Relaxed structures: LuBaPI2

In LuBaPI2 at 6 GPa, every Lu atom was replaced by Sc, In, La or Er. Each began in the structure of LuBaPI2, and the atoms and the lattice relaxed at 6 GPa within its symmetry.

LuBaPI2 (P-6m2), at 6 GPa, relaxed in rVV10:
{"group": "P-6m2", "cell": {"a": 4.332, "c": 11.164}, "sites": [["Ba", "1d", "1/3", "2/3", 0.5], ["I", "2i", "2/3", "1/3", 0.3035], ["Lu", "1a", 0, 0, 0], ["P", "1e", "2/3", "1/3", 0]]}

ScBaPI2 (P-6m2), at 6 GPa, relaxed in rVV10:
{"group": "P-6m2", "cell": {"a": 4.211, "c": 11.206}, "sites": [["Ba", "1d", "1/3", "2/3", 0.5], ["I", "2i", "2/3", "1/3", 0.2992], ["P", "1e", "2/3", "1/3", 0], ["Sc", "1a", 0, 0, 0]]}

InBaPI2 (P-6m2), at 6 GPa, relaxed in rVV10:
{"group": "P-6m2", "cell": {"a": 4.201, "c": 11.377}, "sites": [["Ba", "1d", "1/3", "2/3", 0.5], ["I", "2i", "2/3", "1/3", 0.3033], ["In", "1a", 0, 0, 0], ["P", "1e", "2/3", "1/3", 0]]}

LaBaPI2 (P-6m2), at 6 GPa, relaxed in rVV10:
{"group": "P-6m2", "cell": {"a": 4.57, "c": 10.853}, "sites": [["Ba", "1d", "1/3", "2/3", 0.5], ["I", "2i", "2/3", "1/3", 0.3075], ["La", "1a", 0, 0, 0], ["P", "1e", "2/3", "1/3", 0]]}

ErBaPI2 (P-6m2), at 6 GPa, spin-polarized, relaxed in rVV10:
{"group": "P-6m2", "cell": {"a": 4.413, "c": 10.8}, "sites": [["Ba", "1d", "1/3", "2/3", 0.5], ["Er", "1a", 0, 0, 0], ["I", "2i", "2/3", "1/3", 0.2999], ["P", "1e", "2/3", "1/3", 0]]}
